Relaxed structures: amorphous La39Hf32Al29 oxide

A learned potential made each cell by melting and quenching, and DFT then relaxed it at 0 K.

A cell of the glass, with its volume free (Al11Hf12La15O63), relaxed in r2SCAN+rVV10:
101
Lattice="11.1502 0 0 0 11.1502 0 0 0 11.1502" pbc="T T T"
O 2.341 10.766 0.125
O 7.942 1.644 0.295
O 5.624 6.372 0.272
O 9.743 7.193 0.329
Al 3.901 9.815 0.295
Hf 9.108 11.031 0.509
Hf 9.91 5.228 0.808
O 6.031 3.365 0.998
O 4.865 0.018 1.205
O 9.729 3.197 1.158
Al 7.836 3.209 1.328
O 8.036 5.08 1.562
Hf 4.224 7.079 1.594
O 2.236 6.877 1.71
La 7.572 7.411 1.687
O 8.652 9.522 1.686
La 1.034 0.566 1.967
O 3.801 9.126 2.072
O 3.419 2.503 2.203
O 4.321 5.155 2.263
La 2.054 4.608 2.37
O 9.785 0.478 2.473
O 0.493 9.569 2.528
O 10.799 5.222 2.687
O 7.5 2.712 2.994
Hf 5.279 3.539 3.091
O 5.619 7.409 3.08
Hf 4.623 10.768 3.148
O 1.049 2.444 3.345
O 9.17 7.552 3.445
Hf 9.838 9.528 3.437
La 9.979 3.018 3.582
O 6.532 9.961 3.593
O 2.69 0.05 3.728
O 5.077 1.499 3.947
La 2.176 8.582 3.965
O 1.583 6.155 4.275
La 7.423 0.854 4.374
O 6.135 4.68 4.443
Hf 10.631 6.401 4.379
Al 5.93 8.491 4.409
Hf 2.789 2.029 4.48
O 3.61 3.839 4.517
O 11.089 8.412 4.786
O 4.457 9.347 4.839
O 9.414 4.909 4.985
O 9.219 10.539 5.093
O 8.84 2.342 5.728
O 6.783 7.477 5.681
Al 6.121 5.714 5.815
O 1.443 2.866 5.867
Al 8.645 3.995 6.247
La 2.492 5.185 6.234
O 2.288 8.962 6.342
O 3.464 1.364 6.357
O 0.144 6.284 6.431
O 6.547 0.698 6.647
O 4.676 5.985 6.774
O 7.079 4.585 6.882
La 0.217 8.617 7.108
La 4.005 10.267 7.132
La 8.814 0.358 7.34
Al 7.426 8.059 7.258
La 5.474 2.705 7.36
Hf 1.889 2.077 7.657
O 8.862 8.984 7.711
O 9.356 4.541 7.75
Al 10.78 5.513 7.904
O 6.052 8.905 7.995
O 3.273 3.527 8.067
O 0.002 0.993 8.182
O 0.713 4.159 8.25
O 7.74 6.757 8.413
O 2.587 0.376 8.535
O 8.178 2.299 8.685
Al 7.831 4.98 8.732
O 10.675 6.952 8.919
O 2.541 6.255 9.021
La 4.85 6.87 9.1
O 1.301 9.193 9.121
O 6.193 4.695 9.427
O 5.532 1.859 9.48
Al 6.405 9.71 9.592
Hf 2.187 4.403 9.724
Hf 9.088 8.027 9.729
Hf 1.006 11.033 9.704
O 7.634 10.968 9.69
La 10.262 2.824 9.801
Al 7.166 1.51 9.872
O 4.779 10.162 9.916
O 1.682 2.362 9.968
O 8.934 4.777 10.176
O 10.052 9.72 10.246
O 7.248 8.455 10.504
O 3.814 4.281 10.839
La 1.258 7.585 10.793
O 3.659 8.06 10.93
O 10.846 0.803 11.088
La 3.923 1.755 11.112
Al 5.537 4.647 11.08
O 0.731 4.966 11.101

A cell of the glass, with its volume free (Al11Hf12La15O63), relaxed in r2SCAN+rVV10:
101
Lattice="11.1711 0 0 0 11.1711 0 0 0 11.1711" pbc="T T T"
Al 3.237 6.709 0.033
O 11.023 10.806 0.009
Hf 1.411 4.259 0.064
O 5.529 9.828 0.318
Hf 7.341 5.746 0.546
La 8.212 9.952 0.589
O 1.561 2.209 0.687
O 10.392 8.207 0.663
Hf 1.097 9.357 0.657
O 4.179 1.643 0.771
O 3.218 5.035 0.939
O 4.961 6.873 1.047
O 7.344 0.906 1.119
O 8.505 3.905 1.161
O 2.479 7.852 1.175
O 2.728 10.647 1.159
O 5.792 4.245 1.488
O 0.257 4.917 1.451
Al 2.523 1.202 1.866
Hf 9.012 1.886 1.887
Al 4.63 5.432 2.021
La 4.491 8.875 2.251
Al 10.115 8.167 2.408
O 7.458 6.256 2.497
O 0.33 9.276 2.629
O 9.58 0.14 2.687
La 5.757 1.93 2.662
O 8.492 8.786 2.78
La 1.505 6.14 2.904
O 10.445 2.839 2.995
O 1.215 0.811 3.172
O 3.609 1.56 3.225
O 10.422 6.786 3.382
Al 11.115 10.802 3.394
O 7.865 2.354 3.542
La 9.001 4.695 3.537
O 3.971 5.823 3.587
Al 7.554 7.572 3.636
O 2.113 3.925 3.919
O 3.003 9.038 3.944
O 5.769 10.934 4.132
O 5.976 8.117 4.267
Hf 0.529 2.837 4.506
La 3.148 0.134 4.903
La 8.337 0.417 5.012
O 8.295 6.743 5.003
O 5.807 4.182 5.148
O 1.587 6.807 5.107
O 10.719 10.441 5.074
Hf 3.664 4.345 5.175
O 10.713 4.499 5.233
Al 5.877 9.602 5.293
Hf 3.257 7.806 5.525
O 1.453 1.575 5.821
O 10.131 1.93 5.85
La 10.573 7.11 5.922
O 4.262 2.321 5.981
O 4.381 9.448 6.198
O 7.352 9.676 6.211
O 4.134 6.106 6.264
Al 5.889 2.917 6.387
La 6.545 6.304 6.419
O 7.064 1.659 6.53
O 2.371 4.05 6.701
Hf 11.068 0.355 6.778
O 1.772 10.72 7.175
O 2.291 8.022 7.277
La 10.285 3.783 7.531
O 8.295 5.13 7.462
O 9.207 10.979 7.504
La 2.772 2.012 7.839
O 0.116 5.874 7.827
O 9.578 8.225 7.808
Al 8.152 9.27 7.791
O 5.925 3.75 7.96
O 6.745 7.892 8.138
La 2.485 5.805 8.172
O 0.263 1.611 8.412
Hf 2.532 9.528 8.545
La 7.419 1.052 8.702
Al 7.351 4.485 8.78
O 4.411 9.764 9.175
O 8.356 3.146 9.35
O 5.104 1.338 9.405
O 7.526 9.962 9.401
O 2.764 3.657 9.554
O 2.362 0.293 9.746
La 10.452 7.104 9.68
O 4.11 7.154 9.72
Hf 5.828 8.32 9.834
O 1.278 8.796 9.882
O 11.071 3.713 10.01
O 6.35 5.22 10.035
Hf 0.423 1.332 10.414
O 8.963 5.463 10.444
O 1.666 6.118 10.382
La 4.836 3.46 10.504
Hf 4.204 0.06 10.684
Al 9.409 3.705 10.755
O 7.364 7.718 11.099
O 9.779 1.916 11.159

A cell of the glass, with its volume free (Al11Hf12La15O63), relaxed in r2SCAN+rVV10:
101
Lattice="11.3783 0 0 0 11.3783 0 0 0 11.3783" pbc="T T T"
La 6.992 4.351 0.087
O 6.556 10.953 0.147
O 7.399 2.13 0.402
O 3.552 10.909 0.488
Hf 3.282 4.065 0.611
La 10.949 4.399 0.65
Al 9.643 7.495 0.639
O 2.801 2.122 0.689
O 11.227 2.05 0.724
O 3.013 6.126 0.669
Al 4.011 7.55 0.864
O 11.289 6.703 1.153
La 5.053 1.155 1.276
O 5.566 7.318 1.591
O 2.64 8.434 1.607
O 0.991 11.26 1.708
O 5.033 3.6 1.802
O 8.913 3.99 1.925
La 7.06 9.399 1.937
O 1.629 4.096 2.043
La 9.216 1.576 2.192
Hf 1.347 1.933 2.184
O 8.95 7.824 2.265
Hf 2.702 10.37 2.282
O 4.787 10.119 2.763
La 1.634 6.582 2.865
O 6.742 5.243 3.08
Al 5.554 6.528 3.144
O 8.624 10.876 3.121
O 2.91 0.944 3.159
O 6.207 1.54 3.208
O 11.114 2.379 3.381
Al 8.411 4.753 3.441
O 3.95 5.983 3.615
Hf 5.861 3.348 3.672
Al 9.826 7.522 3.72
O 0.068 8.177 3.775
O 9.667 5.8 4.098
O 2.493 9.624 4.199
O 5.971 7.724 4.336
O 4.037 3.412 4.502
O 7.893 3.422 4.506
Hf 4.814 9.441 4.673
Al 3.341 4.977 4.957
O 6.617 10.289 5.013
Hf 8.625 10.417 5.026
O 1.63 5.426 5.058
O 9.116 8.423 5.131
Hf 0.686 9.588 5.136
La 11.158 3.841 5.262
La 3.335 1.377 5.445
O 10.624 10.963 5.356
O 1.306 2.234 5.877
O 4 8.086 6.009
O 4.247 10.729 6.132
O 7.241 5.695 6.221
O 4.253 5.226 6.417
Hf 5.502 6.835 6.446
O 1.568 10.947 6.523
O 5.721 2.032 6.64
O 0.757 8.246 6.572
O 8.374 0.165 6.686
Hf 8.506 7.111 6.65
O 10.084 2.419 6.777
Hf 0.166 1.012 7.042
La 7.729 3.117 7.038
O 10.099 5.736 7.037
O 6.861 8.333 6.986
La 6.099 11.287 7.339
Hf 0.727 6.408 7.478
La 2.852 9.301 7.617
O 1.358 4.506 7.724
Al 8.926 0.04 8.346
O 5.278 6.69 8.421
O 2.341 7.046 8.524
O 8.499 7.186 8.62
O 10.626 11.317 8.567
La 3.694 5.056 8.721
O 1.075 1.806 8.761
O 4.723 10.26 8.997
O 7.762 1.182 9.059
Al 0.88 3.518 9.118
O 7.799 4.344 9.137
O 8.293 9.964 9.089
Hf 9.44 5.498 9.206
O 11.237 6.626 9.242
La 6.519 8.322 9.462
O 10.658 3.919 9.716
O 2.05 9.846 9.884
O 1.943 4.19 10.385
Al 3.754 9.983 10.44
O 4.802 4.23 10.603
Al 9.156 9.697 10.605
La 0.488 0.284 10.65
La 1.3 7.681 10.694
O 4.3 8.339 10.742
Al 7.691 0.723 10.776
O 10.603 8.842 11.073
O 9.102 5.944 11.162
O 9.279 11.367 11.24
O 8.102 8.493 11.358

A cell of the glass, with its volume free (Al11Hf12La15O63), relaxed in r2SCAN+rVV10:
101
Lattice="11.2423 0 0 0 11.2423 0 0 0 11.2423" pbc="T T T"
O 5.731 10.044 0.092
O 8.299 0.138 0.211
O 5.384 1.251 0.224
Hf 0.665 2.746 0.387
O 9.851 3.315 0.441
La 3.843 8.319 0.492
O 6.668 3.886 0.707
O 3.024 6.08 0.652
O 7.826 6.466 0.746
O 2.572 2.282 1.048
Al 4.339 2.552 1.073
La 10.129 10.161 1.108
O 1.446 8.777 1.191
La 7.942 2.134 1.448
Hf 6.114 5.715 1.389
O 0.217 0.98 1.488
Al 5.427 11.134 1.584
O 0.444 6.196 1.919
La 9.528 5.326 2.093
O 0.438 3.567 2.316
O 4.69 3.89 2.327
O 5.213 7.37 2.255
O 4.282 9.896 2.269
La 2.35 0.143 2.406
O 10.131 8.317 2.405
O 4.649 1.319 2.536
La 2.43 4.795 2.577
O 6.771 10.464 2.679
O 7.209 5.474 3.023
Hf 0.752 7.937 3.018
O 9.317 0.531 3.067
Hf 10.8 2.043 3.311
O 9.183 3.298 3.274
Hf 5.71 8.853 3.533
O 1.606 9.664 3.799
Al 7.766 0.134 3.863
O 2.202 6.67 3.854
O 1.422 1.382 4.026
O 7.007 1.731 4.042
Hf 5.098 2.837 4.138
Al 6.97 5.757 4.723
O 3.483 3.931 4.883
O 6.44 7.467 4.909
O 0.003 8.023 5.089
O 5.043 9.864 5.073
O 6.209 4.188 5.207
O 8.088 10.237 5.154
O 10.757 2.37 5.325
O 8.544 5.514 5.489
O 4.651 1.452 5.591
Al 0.975 1.276 5.735
La 8.495 3.064 5.66
Hf 1.272 9.442 5.756
La 2.6 5.95 5.991
O 11.147 11.032 5.992
Al 4.176 11.06 6
O 2.427 11.141 6.131
Al 9.412 10.769 6.201
O 2.843 8.287 6.353
La 9.892 6.903 6.6
O 0.434 5.596 6.693
O 8.741 0.994 6.857
La 6.674 9.134 7.032
O 1.579 2.098 7.18
La 4.025 2.859 7.394
O 9.429 9.446 7.392
O 4.649 10.434 7.626
O 1.074 9.247 7.971
O 2.737 4.711 8.136
O 4.989 7.612 8.072
La 0.516 3.859 8.255
Hf 3.302 8.656 8.282
O 7.496 7.291 8.424
O 9.513 3.508 8.458
O 5.233 4.786 8.587
O 5.894 1.939 8.685
Al 10.651 9.205 8.666
La 1.57 0.301 8.867
Al 6.016 6.36 8.905
La 9.08 1.023 9.11
O 6.976 10.568 9.082
O 3.472 1.372 9.168
O 10.35 7.559 9.153
O 2.674 7.211 9.521
Hf 5.053 0.202 9.56
O 7.578 5.077 9.646
O 0.242 1.913 9.84
O 10.706 10.473 9.842
Hf 6.211 3.502 9.945
O 3.419 9.992 9.858
Hf 3.437 5.234 10.02
Al 9.061 4.021 10.125
Hf 8.572 6.946 10.147
O 7.958 2.561 10.291
O 1.465 4.43 10.557
O 9.964 5.542 10.644
O 5.329 6.422 10.609
Al 7.378 10.066 10.731
O 4.343 3.63 10.822
O 8.519 8.794 10.896
La 0.734 6.815 10.971
